Relaxed structures: P63/mmc Mg(0001) on Pm-3m ScF3(100)

15 cells of Mg(0001) on 8 of ScF3(100), with [25-70] along [011]; the film is strained by +2.7% and −1.2% in the plane and −0.3% along its normal. The learned potential PET-MAD placed the film on the substrate, for up to three pairs of terminations. DFT then relaxed up to 6 Å on each side of the interface, with the rest of the substrate held and the rest of the film rigid, and the same atoms of each slab alone.

The interface (F120Mg75Sc40), relaxed in r2SCAN+rVV10:
235
Lattice="8.0631 8.0631 0 -8.0631 8.0631 0 0 0 46.08" pbc="T T F"
F 0.011 0.033 7.061
F -4.021 4.065 7.061
F 4.042 4.065 7.061
F 0.011 8.096 7.061
Sc 4.031 4.031 8.89
Sc -0.001 8.062 8.89
Sc 8.062 8.062 8.89
Sc 4.031 12.094 8.89
F 0.006 2.064 8.992
F -1.969 4.018 8.993
F 1.966 4.043 8.973
F -0.019 5.997 8.966
F -4.025 6.095 8.992
F 4.038 6.095 8.992
F -6 8.05 8.993
F 2.063 8.05 8.993
F -2.065 8.074 8.973
F 5.998 8.074 8.973
F -4.051 10.029 8.966
F 4.012 10.029 8.966
F 0.006 10.127 8.992
F -1.969 12.081 8.993
F 1.966 12.106 8.973
F -0.02 14.061 8.966
Sc -0.001 4.03 9.191
Sc -4.033 8.062 9.191
Sc 4.03 8.062 9.191
Sc -0.001 12.094 9.191
F 0.004 4.041 11.114
F 4.026 4.034 11.085
F -4.028 8.072 11.114
F -0.006 8.066 11.085
F 4.036 8.072 11.114
F 8.057 8.066 11.085
F 0.004 12.104 11.114
F 4.026 12.097 11.085
Sc 0 0 13.106
F 0 2.016 13.106
Sc -4.032 4.032 13.106
F -2.016 4.032 13.106
Sc 0 4.032 13.106
F 2.016 4.032 13.106
Sc 4.032 4.032 13.106
F -4.032 6.047 13.106
F 0 6.047 13.106
F 4.032 6.047 13.106
F -6.047 8.063 13.106
Sc -4.032 8.063 13.106
F -2.016 8.063 13.106
Sc 0 8.063 13.106
F 2.016 8.063 13.106
Sc 4.032 8.063 13.106
F 6.047 8.063 13.106
F -4.032 10.079 13.106
F 0 10.079 13.106
F 4.032 10.079 13.106
F -2.016 12.095 13.106
Sc 0 12.095 13.106
F 2.016 12.095 13.106
F 0 14.111 13.106
F 0 0 15.122
F -4.032 4.032 15.122
F 0 4.032 15.122
F 4.032 4.032 15.122
F -4.032 8.063 15.122
F 0 8.063 15.122
F 4.032 8.063 15.122
F 0 12.095 15.122
Sc 0 0 17.138
F 0 2.016 17.138
Sc -4.032 4.032 17.138
F -2.016 4.032 17.138
Sc 0 4.032 17.138
F 2.016 4.032 17.138
Sc 4.032 4.032 17.138
F -4.032 6.047 17.138
F 0 6.047 17.138
F 4.032 6.047 17.138
F -6.047 8.063 17.138
Sc -4.032 8.063 17.138
F -2.016 8.063 17.138
Sc 0 8.063 17.138
F 2.016 8.063 17.138
Sc 4.032 8.063 17.138
F 6.047 8.063 17.138
F -4.032 10.079 17.138
F 0 10.079 17.138
F 4.032 10.079 17.138
F -2.016 12.095 17.138
Sc 0 12.095 17.138
F 2.016 12.095 17.138
F 0 14.111 17.138
F 0 0 19.153
F -4.032 4.032 19.153
F 0 4.032 19.153
F 4.032 4.032 19.153
F -4.032 8.063 19.153
F 0 8.063 19.153
F 4.032 8.063 19.153
F 0 12.095 19.153
Sc 0 0 21.169
F 0 2.016 21.169
Sc -4.032 4.032 21.169
F -2.016 4.032 21.169
Sc 0 4.032 21.169
F 2.016 4.032 21.169
Sc 4.032 4.032 21.169
F -4.032 6.047 21.169
F 0 6.047 21.169
F 4.032 6.047 21.169
F -6.047 8.063 21.169
Sc -4.032 8.063 21.169
F -2.016 8.063 21.169
Sc 0 8.063 21.169
F 2.016 8.063 21.169
Sc 4.032 8.063 21.169
F 6.047 8.063 21.169
F -4.032 10.079 21.169
F 0 10.079 21.169
F 4.032 10.079 21.169
F -2.016 12.095 21.169
Sc 0 12.095 21.169
F 2.016 12.095 21.169
F 0 14.111 21.169
F 0.002 12.096 23.136
F -0.004 0.039 23.204
F -4.007 4.035 23.202
F 0.001 4.034 23.173
F 4.005 4.035 23.204
F -0.004 8.031 23.204
F -4.031 8.068 23.171
F 4.031 8.062 23.171
F 0.003 10.067 25.115
F -2.032 12.097 25.131
Sc 0 12.101 25.124
F 2.03 12.104 25.142
F -0.002 14.134 25.111
Sc -0.003 0.003 25.237
F -0.001 2.025 25.236
Sc -4.037 4.037 25.231
F -2.017 4.035 25.197
Sc 0.001 4.037 25.161
F 2.021 4.041 25.188
Sc 4.038 4.037 25.232
F -0.006 6.05 25.233
F -4.042 6.05 25.185
F 4.046 6.054 25.208
F -2.021 8.049 25.202
F 2.015 8.038 25.191
F -6.049 8.093 25.191
Sc -4.034 8.066 25.16
Sc -0.003 8.072 25.238
Sc 4.029 8.071 25.16
F 6.042 8.096 25.202
F -4.023 10.084 25.205
F 4.016 10.087 25.182
F -0.019 12.103 27.041
F 0.023 4.042 27.194
F -4.06 8.031 27.199
F 4.005 8.115 27.199
Mg -0.026 2.428 28.558
Mg -0.026 5.666 28.554
Mg -2.71 7.248 28.614
Mg 2.643 7.273 28.572
Mg -5.418 8.886 28.572
Mg 5.351 8.911 28.613
Mg -2.848 4.048 28.71
Mg 2.8 4.048 28.697
Mg -0.042 8.821 28.703
Mg -0.042 15.401 28.703
Mg -5.451 5.608 28.789
Mg 5.372 5.626 28.794
Mg -2.691 10.534 28.792
Mg 2.613 10.553 28.788
Mg -0.038 12.113 28.928
Mg 1.827 2.444 31.217
Mg -0.874 4.049 31.207
Mg 1.827 5.653 31.216
Mg 4.505 7.29 31.234
Mg -3.558 8.87 31.234
Mg -3.556 5.676 31.282
Mg -0.86 7.241 31.275
Mg -6.248 7.309 31.265
Mg 1.815 8.852 31.265
Mg 7.202 8.92 31.275
Mg -0.858 10.457 31.319
Mg 4.507 10.485 31.282
Mg -3.531 12.112 31.341
Mg 1.852 12.112 31.344
Mg -0.857 13.767 31.32
Mg -0.025 2.436 33.834
Mg -2.712 4.048 33.834
Mg 2.663 4.048 33.834
Mg -5.4 5.661 33.834
Mg -0.025 5.661 33.834
Mg 5.351 5.661 33.834
Mg -2.712 7.274 33.834
Mg 2.663 7.274 33.834
Mg -5.4 8.886 33.834
Mg -0.025 8.886 33.834
Mg 5.351 8.886 33.834
Mg -2.712 10.499 33.834
Mg 2.663 10.499 33.834
Mg -0.025 12.111 33.834
Mg -0.025 15.337 33.834
Mg 1.822 2.435 36.421
Mg -0.866 4.048 36.421
Mg -3.554 5.661 36.421
Mg 1.822 5.661 36.421
Mg -6.241 7.273 36.421
Mg -0.866 7.273 36.421
Mg 4.51 7.273 36.421
Mg -3.554 8.886 36.421
Mg 1.822 8.886 36.421
Mg 7.197 8.886 36.421
Mg -0.866 10.498 36.421
Mg 4.51 10.498 36.421
Mg -3.554 12.111 36.421
Mg 1.822 12.111 36.421
Mg -0.866 13.724 36.421
Mg -0.024 2.434 39.029
Mg -2.711 4.047 39.029
Mg 2.664 4.047 39.029
Mg -5.399 5.66 39.029
Mg -0.024 5.66 39.029
Mg 5.352 5.66 39.029
Mg -2.711 7.272 39.029
Mg 2.664 7.272 39.029
Mg -5.399 8.885 39.029
Mg -0.024 8.885 39.029
Mg 5.352 8.885 39.029
Mg -2.711 10.498 39.029
Mg 2.664 10.498 39.029
Mg -0.024 12.11 39.029
Mg -0.024 15.335 39.029

The strained slab of P63/mmc Mg(0001) alone (Mg75), relaxed in r2SCAN+rVV10:
75
Lattice="8.0631 8.0631 0 -8.0631 8.0631 0 0 0 24" pbc="T T F"
Mg -0.04 2.436 6.81
Mg -2.726 4.049 6.807
Mg 2.646 4.049 6.807
Mg -5.416 5.661 6.808
Mg -0.04 5.662 6.811
Mg 5.333 5.662 6.809
Mg -2.728 7.274 6.809
Mg 2.647 7.276 6.808
Mg -5.415 8.886 6.809
Mg -0.041 8.888 6.81
Mg 5.335 8.887 6.81
Mg -2.73 10.499 6.808
Mg 2.647 10.5 6.807
Mg -0.042 12.112 6.817
Mg -0.042 15.337 6.81
Mg 1.826 2.439 9.416
Mg -0.862 4.052 9.416
Mg -3.552 5.664 9.416
Mg 1.826 5.665 9.415
Mg -6.24 7.277 9.415
Mg -0.864 7.275 9.417
Mg 4.511 7.279 9.416
Mg -3.552 8.888 9.416
Mg 1.823 8.89 9.415
Mg 7.199 8.892 9.417
Mg -0.865 10.501 9.416
Mg 4.511 10.503 9.416
Mg -3.55 12.115 9.417
Mg 1.822 12.115 9.416
Mg -0.865 13.729 9.416
Mg -0.042 2.437 11.999
Mg -2.73 4.05 11.999
Mg 2.646 4.05 11.999
Mg -5.418 5.662 11.999
Mg -0.042 5.662 11.999
Mg 5.333 5.662 11.999
Mg -2.73 7.275 11.999
Mg 2.646 7.275 11.999
Mg -5.418 8.888 11.999
Mg -0.042 8.888 11.999
Mg 5.333 8.888 11.999
Mg -2.73 10.5 11.999
Mg 2.646 10.5 11.999
Mg -0.042 12.113 11.999
Mg -0.042 15.338 11.999
Mg 1.804 2.437 14.586
Mg -0.884 4.049 14.586
Mg -3.571 5.662 14.586
Mg 1.804 5.662 14.586
Mg -6.259 7.275 14.586
Mg -0.883 7.275 14.586
Mg 4.492 7.275 14.586
Mg -3.571 8.887 14.586
Mg 1.804 8.887 14.586
Mg 7.18 8.887 14.586
Mg -0.884 10.5 14.586
Mg 4.492 10.5 14.586
Mg -3.571 12.112 14.586
Mg 1.804 12.112 14.586
Mg -0.883 13.725 14.586
Mg -0.041 2.436 17.193
Mg -2.729 4.048 17.193
Mg 2.646 4.048 17.193
Mg -5.417 5.661 17.193
Mg -0.041 5.661 17.193
Mg 5.334 5.661 17.193
Mg -2.729 7.274 17.193
Mg 2.647 7.274 17.193
Mg -5.417 8.886 17.193
Mg -0.041 8.886 17.193
Mg 5.334 8.886 17.193
Mg -2.729 10.499 17.193
Mg 2.647 10.499 17.193
Mg -0.041 12.111 17.193
Mg -0.041 15.337 17.193
